Relaxed surfaces of LaSnO (P4/nmm)

Miller indices refer to the conventional cell with roughly a = 4.1 Å, c = 8.4 Å. A slab's termination, or an adsorbate's site, needn't be the most stable one. Unless it was free, the lattice is the bulk crystal's, which may come from another functional.

A (101) slab with OH added as an adsorbate (1 H, 12 La, 13 O and 12 Sn atoms), relaxed in r2SCAN+rVV10 with the first 18 atoms held:
38
Lattice="8.1332 0 0 0 9.3189 0 0 0 25.3148" pbc="T T F"
O 3.05 7.049 6.84
O 7.117 7.049 6.84
Sn 3.05 1.646 7.166
Sn 7.117 1.646 7.166
La 1.017 8.085 7.306
La 5.083 8.085 7.306
La 3.05 5.113 8.147
La 7.117 5.113 8.147
O 1.017 6.158 8.618
O 5.083 6.158 8.618
Sn 1.017 2.204 9.175
Sn 5.083 2.204 9.175
Sn 3.05 0.123 10.229
Sn 7.117 0.123 10.229
O 3.05 5.326 10.493
O 7.117 5.326 10.493
La 1.017 6.415 11.021
La 5.083 6.415 11.021
La 3.05 3.34 11.848
La 7.117 3.392 11.918
O 1.033 4.479 12.395
O 5.067 4.479 12.395
Sn 0.98 0.323 12.955
Sn 5.12 0.323 12.955
Sn 3.05 7.552 13.627
Sn 7.117 7.509 13.757
O 3.05 3.394 14.166
O 7.117 3.643 14.28
La 1.101 4.68 14.809
La 4.999 4.68 14.809
La 7.117 1.745 15.615
Sn 1.094 8.224 15.693
Sn 5.006 8.224 15.693
La 3.05 1.955 15.95
O 0.926 2.766 16.154
O 5.174 2.766 16.154
O 3.05 4.773 16.348
H 3.05 5.32 17.139

A (101) slab with OH added as an adsorbate (1 H, 12 La, 13 O and 12 Sn atoms), relaxed in r2SCAN+rVV10 with the first 18 atoms held:
38
Lattice="8.1332 0 0 0 9.3189 0 0 0 25.3148" pbc="T T F"
O 3.05 7.049 6.84
O 7.117 7.049 6.84
Sn 3.05 1.646 7.166
Sn 7.117 1.646 7.166
La 1.017 8.085 7.306
La 5.083 8.085 7.306
La 3.05 5.113 8.147
La 7.117 5.113 8.147
O 1.017 6.158 8.618
O 5.083 6.158 8.618
Sn 1.017 2.204 9.175
Sn 5.083 2.204 9.175
Sn 3.05 0.123 10.229
Sn 7.117 0.123 10.229
O 3.05 5.326 10.493
O 7.117 5.326 10.493
La 1.017 6.415 11.021
La 5.083 6.415 11.021
La 3.05 3.338 11.873
La 7.117 3.344 11.857
O 1.018 4.443 12.374
O 5.082 4.443 12.374
Sn 1.01 0.313 13.146
Sn 5.09 0.313 13.146
Sn 7.117 7.53 13.527
Sn 3.05 7.566 13.838
O 7.117 3.628 14.26
O 3.05 3.658 14.266
La 1.032 4.702 14.727
La 5.068 4.702 14.727
La 7.117 1.868 15.798
Sn 0.831 8.137 15.817
Sn 5.269 8.137 15.817
La 3.05 1.754 15.9
O 0.983 2.907 16.166
O 5.117 2.907 16.166
O 3.05 0.294 17.545
H 3.05 8.999 18.281

A (101) slab (12 La, 12 O and 12 Sn atoms), relaxed in r2SCAN+rVV10 with the first 18 atoms held:
36
Lattice="8.1332 0 0 0 9.3189 0 0 0 25.3148" pbc="T T F"
O 3.05 7.049 6.84
O 7.117 7.049 6.84
Sn 3.05 1.646 7.166
Sn 7.117 1.646 7.166
La 1.017 8.085 7.306
La 5.083 8.085 7.306
La 3.05 5.113 8.147
La 7.117 5.113 8.147
O 1.017 6.158 8.618
O 5.083 6.158 8.618
Sn 1.017 2.204 9.175
Sn 5.083 2.204 9.175
Sn 3.05 0.123 10.229
Sn 7.117 0.123 10.229
O 3.05 5.326 10.493
O 7.117 5.326 10.493
La 1.017 6.415 11.021
La 5.083 6.415 11.021
La 3.05 3.333 11.829
La 7.117 3.332 11.829
O 1.016 4.432 12.376
O 5.084 4.432 12.376
Sn 1.017 0.246 12.965
Sn 5.083 0.246 12.965
Sn 3.05 7.484 13.729
Sn 7.117 7.485 13.732
O 3.05 3.572 14.244
O 7.117 3.572 14.248
La 1.017 4.634 14.717
La 5.083 4.634 14.717
La 3.05 1.694 15.628
La 7.117 1.694 15.626
Sn 1.018 8.094 15.774
Sn 5.082 8.094 15.774
O 1.018 2.745 16.079
O 5.082 2.745 16.079
